Relaxed surfaces of AcNiSb (F-43m)

Miller indices refer to the conventional cell with roughly a = 6.8 Å. A slab's termination, or an adsorbate's site, needn't be the most stable one. Unless it was free, the lattice is the bulk crystal's, which may come from another functional.

A (100) slab (10 Ac, 10 Ni and 10 Sb atoms), relaxed in r2SCAN with the first 16 atoms held:
30
Lattice="6.8114 0 0 0 6.8114 0 0 0 32.8285" pbc="T T F"
Sb 0 0 13.009
Ac 3.406 0 13.009
Ac 0 3.406 13.009
Sb 3.406 3.406 13.009
Ni 5.109 1.703 14.711
Ni 1.703 5.109 14.711
Ac 0 0 16.414
Sb 3.406 0 16.414
Sb 0 3.406 16.414
Ac 3.406 3.406 16.414
Ni 1.703 1.703 18.117
Ni 5.109 5.109 18.117
Sb 0 0 19.82
Ac 3.406 0 19.82
Ac 0 3.406 19.82
Sb 3.406 3.406 19.82
Ni 1.703 5.109 8.847
Ac 6.707 0.105 9.581
Ac 3.51 3.301 9.581
Sb 0.051 3.457 9.674
Sb 3.355 6.76 9.674
Ni 1.703 1.703 11.302
Ni 5.109 5.109 11.301
Ni 5.109 1.703 21.528
Ni 1.703 5.109 21.527
Sb 3.355 0.052 23.154
Sb 0.051 3.354 23.154
Ac 3.51 3.511 23.247
Ac 6.707 6.707 23.247
Ni 1.703 1.703 23.982

A (100) slab (5 Ac, 5 Ni and 5 Sb atoms), relaxed in r2SCAN with the first 6 atoms held:
15
Lattice="4.8164 0 0 0 4.8164 0 0 0 31.1256" pbc="T T F"
Ac 0 0 13.009
Sb 2.408 2.408 13.009
Ni 0 2.408 14.711
Sb 0 0 16.414
Ac 2.408 2.408 16.414
Ni 2.408 0 18.117
Ni 0 2.408 8.665
Sb 0 0 9.589
Ac 2.408 2.408 9.642
Ni 2.408 0 11.357
Ac 0 0 19.795
Sb 2.408 2.408 19.852
Ni 0 2.408 21.548
Sb 0 0 23.127
Ac 2.408 2.408 23.247

A (110) slab (6 Ac, 6 Ni and 6 Sb atoms), relaxed in r2SCAN with the first 6 atoms held:
18
Lattice="4.8164 0 0 0 6.8114 0 0 0 27.8409" pbc="T T F"
Ac 0 0 12.716
Ni 2.408 1.703 12.716
Sb 0 3.406 12.716
Sb 2.408 0 15.125
Ac 2.408 3.406 15.125
Ni 0 5.109 15.125
Ac 0 0.42 7.747
Sb 0 3.724 7.942
Ni 2.408 2.158 8.256
Ni 0 5.719 9.861
Sb 2.408 0.35 10.183
Ac 2.408 3.778 10.363
Ac 0 0.372 17.478
Sb 0 3.755 17.658
Ni 2.408 2.314 17.98
Ni 0 5.564 19.585
Sb 2.408 0.319 19.898
Ac 2.408 3.826 20.094

A (210) slab (10 Ac, 10 Ni and 10 Sb atoms), relaxed in r2SCAN with the first 12 atoms held:
30
Lattice="6.8114 0 0 -3.4057 7.6154 0 0 0 30.2692" pbc="T T F"
Ni -1.703 3.808 12.469
Ac 0 1.523 13.231
Sb 3.406 1.523 13.231
Ni 1.703 6.854 13.992
Sb 0 4.569 14.754
Ac 3.406 4.569 14.754
Ni 1.703 2.285 15.515
Sb 0 0 16.277
Ac 3.406 0 16.277
Ni -1.703 5.331 17.038
Ac 0 3.046 17.8
Sb 3.406 3.046 17.8
Sb 0.587 7.272 8.487
Ac -2.835 7.393 8.632
Ni 5.542 1.596 8.721
Ni 1.916 5.317 9.762
Ac 3.63 2.911 10.114
Sb 0.301 2.971 10.114
Ni 1.696 0.792 11.191
Sb 3.579 6.009 11.677
Ac 0.145 6.053 11.669
Ni 4.679 0.976 18.935
Ac 3.096 6.123 19.253
Sb -0.289 6.205 19.41
Ni 1.131 4.019 20.424
Sb -0.213 1.579 20.879
Ac 3.154 1.715 21.038
Ni -2.126 6.889 21.223
Sb 2.957 4.87 22.333
Ac -0.49 4.61 22.384

A (310) slab (10 Ac, 10 Ni and 10 Sb atoms), relaxed in r2SCAN with the first 9 atoms held:
30
Lattice="6.8114 0 0 0 10.7697 0 0 0 26.5697" pbc="T T F"
Ni 1.703 1.077 12.208
Ac 0 6.462 12.208
Sb 3.406 6.462 12.208
Ni 5.109 4.308 13.285
Sb 0 9.693 13.285
Ac 3.406 9.693 13.285
Ac 0 2.154 14.362
Sb 3.406 2.154 14.362
Ni 1.703 7.539 14.362
Sb 2.989 4.194 7.934
Ac 6.373 4.223 7.898
Ac 3.192 7.412 8.882
Sb 6.603 7.375 9.003
Ni 5.044 1.987 9.5
Ni 1.211 5.122 9.767
Ac 0.074 10.61 10.022
Sb 3.495 10.687 10.043
Ni 4.812 8.411 10.87
Ac 3.295 3.247 11.118
Sb 6.721 3.165 11.107
Ni 4.993 10.748 15.225
Sb 0.105 5.418 15.466
Ac 3.454 5.438 15.456
Ni 1.78 3.145 16.158
Ac 0.239 8.832 16.583
Sb 3.66 8.795 16.578
Ni 5.3 6.874 16.757
Ac 3.924 1.369 17.598
Sb 0.527 1.477 17.765
Ni 2.09 10.306 17.834
